Relaxed structures: Hg0.625Cd0.375S/CdS0.875Se0.125 on InP(001)

Each layer is strained to the substrate's lattice, and an alloy is one quasirandom cell.

A superlattice of the two layers (Cd31Hg17S45Se3), relaxed in r2SCAN:
96
Lattice="8.3226 0 0 0 8.3226 0 0 0 35.4187" pbc="T T T"
Cd 4.157 4.164 0.725
Hg 8.322 4.17 0.729
Hg 0.011 8.315 0.748
Hg 4.152 8.32 0.733
S 2.093 4.164 2.203
S 6.226 4.164 2.193
S 2.085 8.321 2.24
S 6.239 8.321 2.215
Hg 2.084 2.09 3.702
Hg 6.237 2.087 3.691
Hg 2.084 6.234 3.707
Hg 6.236 6.237 3.695
S 4.165 2.084 5.193
S 8.317 2.095 5.179
S 4.165 6.24 5.197
S 8.317 6.228 5.181
Cd 4.168 0.002 6.638
Cd 4.173 4.161 6.647
Hg 8.31 0.001 6.65
Cd 8.312 4.161 6.652
S 2.094 0.001 8.104
S 6.221 0.001 8.132
S 2.082 4.161 8.085
S 6.242 4.161 8.116
Hg 2.09 2.087 9.585
Cd 6.241 2.086 9.577
Hg 2.091 6.236 9.583
Cd 6.24 6.238 9.575
S 8.312 2.084 11.044
S 8.312 6.239 11.04
S 4.18 2.101 11.061
S 4.18 6.222 11.06
Hg 4.171 0 12.519
Cd 4.159 4.162 12.542
Hg 8.316 4.164 12.536
Hg 8.318 8.321 12.522
S 2.087 4.166 14.004
S 6.227 4.166 14.018
S 2.083 8.318 13.989
S 6.245 8.318 14.021
Hg 2.077 2.071 15.472
Hg 6.245 2.082 15.496
Hg 6.225 6.241 15.517
Hg 2.096 6.251 15.492
S 0.011 2.065 16.981
S 4.15 2.063 16.977
S 0.011 6.26 16.977
S 4.149 6.257 17.003
Cd 4.101 4.148 18.415
Cd 0.06 4.165 18.396
Cd 4.158 0.012 18.473
Cd 0.004 8.321 18.457
S 2.077 4.164 19.937
Se 6.245 4.165 19.926
S 2.078 8.32 19.93
S 6.244 8.32 19.922
Cd 6.236 2.024 21.444
Cd 2.085 2.079 21.39
Cd 2.083 6.244 21.397
Cd 6.238 6.3 21.452
S 0.013 2.072 22.861
S 4.147 2.073 22.881
S 0.014 6.25 22.881
S 4.147 6.25 22.889
Cd 0.004 0.01 24.33
Cd 4.162 4.16 24.337
Cd 8.321 4.151 24.314
Cd 4.157 0.001 24.352
S 2.071 0.015 25.791
S 6.252 0.015 25.792
S 2.07 4.144 25.788
S 6.252 4.145 25.789
Cd 2.023 6.244 27.21
Cd 6.301 6.24 27.223
Cd 2.078 2.076 27.269
Cd 6.245 2.081 27.281
S 0.007 2.065 28.74
S 4.154 2.063 28.733
S 0.008 6.257 28.745
Se 4.155 6.256 28.74
Cd 0.001 0.002 30.234
Cd 4.102 4.1 30.232
Cd 0.055 4.159 30.173
Cd 4.16 0.057 30.29
S 2.066 0.011 31.725
S 6.256 0.011 31.723
S 2.062 4.151 31.729
Se 6.257 4.152 31.727
Cd 2.073 2.079 33.199
Cd 2.084 6.245 33.175
Cd 6.237 6.301 33.238
Cd 6.248 2.023 33.261
S 0.017 2.071 34.685
S 4.144 2.09 34.675
S 4.143 6.234 34.667
S 0.016 6.253 34.658
